Relaxed structures: Pm-3m TmIn3(100) on R-3c Ni3C(10-14)

3 cells of TmIn3(100) on 2 of Ni3C(10-14), with [010] along [1-210]; the film is strained by −0.1% and −1.0% in the plane and +0.7% along its normal. The learned potential PET-MAD placed the film on the substrate, for up to three pairs of terminations. DFT then relaxed up to 6 Å on each side of the interface, with the rest of the substrate held and the rest of the film rigid, and the same atoms of each slab alone.

The interface (20 C, 27 In, 60 Ni and 9 Tm atoms), relaxed in r2SCAN+rVV10:
116
Lattice="4.548 0 0 0 13.5238 0 0 0 38.4" pbc="T T F"
C 2.329 1.636 6.716
C 2.219 5.019 6.716
C 2.329 8.398 6.716
C 2.219 11.781 6.716
Ni 2.936 3.353 6.851
Ni 1.607 6.735 6.852
Ni 2.936 10.115 6.851
Ni 1.607 13.497 6.852
Ni 3.823 0.936 7.502
Ni 0.729 4.316 7.502
Ni 3.823 7.698 7.502
Ni 0.729 11.078 7.502
Ni 1.504 2.004 8.322
Ni 3.047 5.387 8.319
Ni 1.504 8.766 8.322
Ni 3.047 12.149 8.319
C 0 1.304 9.171
Ni 3.759 2.994 9.2
C 0 4.684 9.17
Ni 0.788 6.374 9.204
C 0.001 8.066 9.171
Ni 3.759 9.756 9.2
C 0 11.446 9.17
Ni 0.788 13.136 9.204
Ni 3.016 0.603 9.974
Ni 1.534 3.985 9.973
Ni 3.016 7.365 9.974
Ni 1.534 10.747 9.973
Ni 0.742 1.667 10.845
Ni 3.806 5.046 10.845
Ni 0.742 8.429 10.845
Ni 3.806 11.808 10.845
C 2.274 0.966 11.643
Ni 3.067 2.656 11.643
C 2.274 4.347 11.643
Ni 1.481 6.037 11.643
C 2.274 7.728 11.643
Ni 3.067 9.418 11.643
C 2.274 11.109 11.643
Ni 1.481 12.799 11.643
Ni 3.808 0.272 12.451
Ni 0.741 3.653 12.451
Ni 3.808 7.034 12.451
Ni 0.741 10.415 12.451
Ni 1.522 1.333 13.312
Ni 3.014 4.694 13.328
Ni 1.532 8.094 13.311
Ni 3.022 11.46 13.317
C 4.534 0.627 14.116
Ni 3.76 2.325 14.117
C 4.546 4.009 14.146
Ni 0.785 5.687 14.132
C 0.002 7.382 14.115
Ni 3.77 9.074 14.117
C 0.013 10.76 14.127
Ni 0.776 12.458 14.11
Ni 1.545 3.335 14.947
Ni 3.006 6.685 14.902
Ni 1.565 10.099 14.935
Ni 2.981 13.462 14.893
Ni 0.797 7.758 15.739
Ni 0.747 0.978 15.77
Ni 3.809 11.142 15.786
Ni 3.795 4.38 15.856
C 2.273 0.29 16.596
Ni 3.099 1.991 16.556
C 2.259 3.658 16.63
C 2.323 7.039 16.578
Ni 3.111 8.77 16.622
C 2.289 10.443 16.644
Ni 1.46 12.104 16.604
Ni 1.495 5.34 16.731
Ni 3.863 6.511 17.411
Ni 0.783 9.677 17.386
Ni 3.773 13.13 17.365
Ni 0.84 2.867 17.473
Ni 1.442 7.472 18.112
Ni 1.347 0.469 18.191
Ni 3.26 10.826 18.197
Tm 3.383 4.307 18.746
Ni 3.585 1.698 18.868
Tm 3.49 8.475 19.607
In 1.066 10.991 19.572
In 1.254 2.197 20.024
Tm 3.397 13.034 20.043
In 1.081 6.141 20.121
In 3.478 1.916 22.102
In 3.425 6.233 22.137
In 1.183 8.576 22.088
In 3.444 10.695 22.144
In 1.151 13.035 22.209
In 1.187 4.062 22.26
Tm 3.434 13.06 24.421
In 1.17 1.771 24.522
Tm 3.448 4.036 24.541
In 1.163 6.313 24.47
Tm 3.44 8.515 24.479
In 1.159 10.778 24.474
In 3.441 1.777 26.761
In 1.167 4.031 26.761
In 3.441 6.285 26.761
In 1.167 8.539 26.761
In 3.441 10.793 26.761
In 1.167 13.047 26.761
Tm 3.441 4.029 29.043
Tm 3.441 8.537 29.043
Tm 3.441 13.045 29.043
In 1.167 1.778 29.176
In 1.167 6.286 29.176
In 1.167 10.794 29.176
In 3.446 1.773 31.544
In 1.169 4.028 31.541
In 3.446 6.281 31.544
In 1.169 8.536 31.541
In 3.446 10.789 31.544
In 1.169 13.043 31.541

The strained slab of Pm-3m TmIn3(100) alone (27 In and 9 Tm atoms), relaxed in r2SCAN+rVV10:
36
Lattice="4.548 0 0 0 13.5238 0 0 0 25.6" pbc="T T F"
In 1.163 1.772 7.014
In 1.163 6.28 7.014
In 1.163 10.788 7.014
Tm 3.437 4.026 7.186
Tm 3.437 8.534 7.186
Tm 3.437 13.042 7.186
In 3.437 1.772 9.373
In 1.163 4.026 9.354
In 3.437 6.28 9.373
In 1.163 8.534 9.354
In 3.437 10.788 9.373
In 1.163 13.042 9.354
In 1.163 1.772 11.681
Tm 3.437 4.026 11.673
In 1.163 6.28 11.681
Tm 3.437 8.534 11.673
In 1.163 10.788 11.681
Tm 3.437 13.042 11.673
In 3.438 1.773 13.939
In 1.164 4.027 13.939
In 3.438 6.28 13.939
In 1.164 8.534 13.939
In 3.438 10.788 13.939
In 1.164 13.042 13.939
Tm 3.437 4.024 16.221
Tm 3.437 8.532 16.221
Tm 3.437 13.04 16.221
In 1.164 1.774 16.354
In 1.164 6.281 16.354
In 1.164 10.789 16.354
In 3.443 1.768 18.723
In 1.166 4.023 18.72
In 3.443 6.276 18.723
In 1.166 8.531 18.72
In 3.443 10.784 18.723
In 1.166 13.039 18.72

The interface (20 C, 27 In, 60 Ni and 9 Tm atoms), relaxed in r2SCAN+rVV10:
116
Lattice="4.548 0 0 0 13.5238 0 0 0 38.4" pbc="T T F"
Ni 1.585 2.009 6.813
Ni 2.967 5.391 6.813
Ni 1.585 8.771 6.813
Ni 2.967 12.153 6.813
C 0.004 1.337 7.289
C 4.545 4.717 7.292
C 0.004 8.098 7.289
C 4.545 11.479 7.292
Ni 3.804 3.026 7.422
Ni 0.745 6.407 7.42
Ni 3.804 9.788 7.422
Ni 0.745 13.169 7.42
Ni 3.052 0.65 8.141
Ni 1.5 4.032 8.14
Ni 3.052 7.412 8.141
Ni 1.5 10.793 8.14
Ni 0.706 1.657 9.066
Ni 3.844 5.037 9.067
Ni 0.706 8.419 9.066
Ni 3.844 11.799 9.067
C 2.271 0.989 9.823
Ni 3.044 2.677 9.846
C 2.278 4.371 9.823
Ni 1.502 6.058 9.844
C 2.271 7.751 9.823
Ni 3.044 9.439 9.846
C 2.278 11.132 9.823
Ni 1.502 12.82 9.844
Ni 3.798 0.284 10.639
Ni 0.751 3.665 10.639
Ni 3.798 7.046 10.639
Ni 0.751 10.427 10.639
Ni 1.534 1.338 11.502
Ni 3.014 4.719 11.502
Ni 1.534 8.1 11.502
Ni 3.014 11.481 11.502
C 0 0.644 12.31
Ni 3.755 2.334 12.31
C 0 4.025 12.31
Ni 0.793 5.715 12.31
C 0 7.406 12.31
Ni 3.755 9.096 12.31
C 0 10.787 12.31
Ni 0.793 12.477 12.31
Ni 1.537 3.317 13.122
Ni 3.019 6.688 13.088
Ni 1.54 10.106 13.095
Ni 3.012 13.486 13.143
Ni 0.732 1.001 13.991
Ni 3.816 4.372 13.979
Ni 0.747 7.761 13.968
Ni 3.796 11.169 13.968
Ni 3.032 8.761 14.722
C 2.25 0.312 14.833
C 2.298 3.674 14.806
Ni 1.508 5.355 14.792
C 2.288 7.047 14.753
C 2.275 10.463 14.788
Ni 1.48 12.147 14.812
Ni 3.06 1.982 14.873
Ni 3.847 6.379 15.532
Ni 0.706 9.778 15.498
Ni 0.728 3.001 15.559
Ni 3.801 13.155 15.624
Ni 1.522 7.388 16.419
Ni 1.44 0.65 16.503
Ni 3.131 4.051 16.457
Ni 3.076 10.847 16.457
Ni 3.753 8.428 17.074
C 0.013 10.057 17.243
C 0.092 3.351 17.283
Ni 0.824 5.098 17.319
C 0.013 6.765 17.272
Ni 0.75 11.74 17.297
C 4.485 13.414 17.341
Ni 3.888 1.651 17.532
Ni 1.708 2.743 17.842
Ni 1.574 9.328 17.792
Ni 3.043 6.04 17.863
Ni 2.844 12.842 18.012
Tm 0.034 8.091 19.608
In 2.528 10.701 19.621
Tm 4.455 3.812 19.669
Tm 0.257 12.929 19.773
In 2.466 1.466 19.853
In 2.193 5.936 20.138
In 0.142 10.515 21.903
In 2.349 8.333 22.022
In 0.101 1.562 22.071
In 2.31 3.733 22.139
In 2.418 12.771 22.1
In 0.008 6.018 22.168
In 2.364 10.538 24.343
Tm 0.093 12.77 24.344
In 2.362 1.486 24.386
Tm 0.067 3.751 24.416
In 2.327 6.045 24.363
Tm 0.076 8.32 24.359
In 0.077 1.517 26.64
In 2.351 3.771 26.64
In 0.077 6.025 26.64
In 2.351 8.279 26.64
In 0.077 10.533 26.64
In 2.351 12.787 26.64
Tm 0.077 3.769 28.922
Tm 0.077 8.277 28.922
Tm 0.077 12.785 28.922
In 2.351 1.518 29.055
In 2.351 6.026 29.055
In 2.351 10.534 29.055
In 0.082 1.513 31.423
In 2.353 3.768 31.42
In 0.082 6.021 31.423
In 2.353 8.276 31.42
In 0.082 10.529 31.423
In 2.353 12.784 31.42

The interface (20 C, 27 In, 60 Ni and 9 Tm atoms), relaxed in r2SCAN+rVV10:
116
Lattice="4.548 0 0 0 13.5238 0 0 0 38.4" pbc="T T F"
C 2.329 1.636 6.86
C 2.219 5.019 6.86
C 2.329 8.398 6.86
C 2.219 11.781 6.86
Ni 2.936 3.353 6.995
Ni 1.607 6.735 6.996
Ni 2.936 10.115 6.995
Ni 1.607 13.497 6.996
Ni 3.823 0.936 7.645
Ni 0.729 4.316 7.646
Ni 3.823 7.698 7.645
Ni 0.729 11.078 7.646
Ni 1.504 2.004 8.466
Ni 3.047 5.387 8.463
Ni 1.504 8.766 8.466
Ni 3.047 12.149 8.463
C 0 1.304 9.315
Ni 3.759 2.994 9.345
C 0 4.684 9.314
Ni 0.788 6.374 9.348
C 0.001 8.066 9.315
Ni 3.759 9.756 9.345
C 0 11.446 9.314
Ni 0.788 13.136 9.348
Ni 3.016 0.603 10.118
Ni 1.534 3.985 10.117
Ni 3.016 7.365 10.118
Ni 1.534 10.747 10.117
Ni 0.742 1.667 10.989
Ni 3.806 5.046 10.989
Ni 0.742 8.429 10.989
Ni 3.806 11.808 10.989
C 2.274 0.966 11.787
Ni 3.067 2.656 11.787
C 2.274 4.347 11.787
Ni 1.481 6.037 11.787
C 2.274 7.728 11.787
Ni 3.067 9.418 11.787
C 2.274 11.109 11.787
Ni 1.481 12.799 11.787
Ni 3.808 0.272 12.595
Ni 0.741 3.653 12.595
Ni 3.808 7.034 12.595
Ni 0.741 10.415 12.595
Ni 3.035 11.49 13.442
Ni 1.522 1.342 13.456
Ni 2.992 4.713 13.471
Ni 1.537 8.052 13.467
Ni 3.786 9.074 14.24
C 0.035 10.77 14.23
Ni 0.808 12.479 14.199
C 0 0.631 14.28
Ni 3.74 2.315 14.316
C 4.496 4.01 14.294
Ni 0.758 5.681 14.296
C 4.542 7.377 14.284
Ni 1.5 3.322 15.05
Ni 1.57 10.035 15.008
Ni 3.002 0.012 15.098
Ni 3.003 6.702 15.096
Ni 3.826 11.198 15.825
Ni 0.806 0.976 15.945
Ni 0.771 7.731 15.95
Ni 3.681 4.351 15.979
Ni 1.512 12.072 16.515
Ni 3.158 8.746 16.698
C 2.355 10.428 16.682
Ni 2.94 1.954 16.835
C 2.1 3.643 16.764
Ni 1.401 5.403 16.789
C 2.313 7.041 16.8
C 2.264 0.206 16.933
Ni 3.977 13.192 17.382
Ni 0.532 2.961 17.464
Ni 0.831 9.807 17.457
Ni 3.765 6.331 17.67
Ni 3.376 10.884 18.16
Ni 1.577 7.718 18.36
Ni 2.6 3.988 18.493
Ni 1.855 12.988 18.69
In 3.925 8.485 19.434
In 2.127 1.755 19.649
In 0.116 3.987 19.819
In 1.593 10.556 19.882
In 4.158 12.894 19.917
In 2.236 6.037 20.017
In 4.321 1.663 22.038
In 4.352 6.147 22.142
In 4.159 10.598 22.101
Tm 1.947 12.931 22.103
Tm 2.111 3.859 22.202
Tm 1.964 8.36 22.16
In 2.018 1.611 24.409
In 4.317 3.875 24.415
In 2.021 6.132 24.444
In 4.265 8.392 24.414
In 1.963 10.646 24.416
In 4.263 12.895 24.387
In 4.282 1.621 26.676
Tm 2.008 3.875 26.676
In 4.282 6.129 26.676
Tm 2.008 8.383 26.676
In 4.282 10.637 26.676
Tm 2.008 12.891 26.676
In 2.003 1.623 29.026
In 4.277 3.875 29.025
In 2.003 6.131 29.026
In 4.277 8.383 29.025
In 2.003 10.639 29.026
In 4.277 12.891 29.025
Tm 2.003 3.875 31.278
Tm 2.003 8.383 31.278
Tm 2.003 12.891 31.278
In 4.279 1.621 31.415
In 4.279 6.129 31.415
In 4.279 10.637 31.415

The strained slab of Pm-3m TmIn3(100) alone (27 In and 9 Tm atoms), relaxed in r2SCAN+rVV10:
36
Lattice="4.548 0 0 0 13.5238 0 0 0 25.6" pbc="T T F"
In 2.013 1.611 6.999
In 4.286 3.865 7.043
In 2.013 6.118 7
In 4.286 8.372 7.044
In 2.013 10.627 7
In 4.286 12.88 7.043
In 4.286 1.611 9.36
In 4.285 6.119 9.362
In 4.286 10.627 9.361
Tm 2.012 3.865 9.491
Tm 2.011 8.373 9.49
Tm 2.011 12.881 9.491
In 2.012 1.611 11.733
In 4.285 3.865 11.705
In 2.011 6.119 11.734
In 4.286 8.373 11.705
In 2.012 10.627 11.733
In 4.286 12.881 11.705
In 4.286 1.612 13.985
Tm 2.012 3.866 13.985
In 4.286 6.12 13.985
Tm 2.012 8.374 13.985
In 4.286 10.628 13.985
Tm 2.012 12.882 13.985
In 2.007 1.614 16.335
In 4.28 3.865 16.334
In 2.007 6.121 16.335
In 4.28 8.373 16.334
In 2.007 10.629 16.335
In 4.28 12.881 16.334
Tm 2.007 3.866 18.587
Tm 2.007 8.374 18.587
Tm 2.007 12.882 18.587
In 4.282 1.612 18.724
In 4.282 6.12 18.724
In 4.282 10.627 18.724
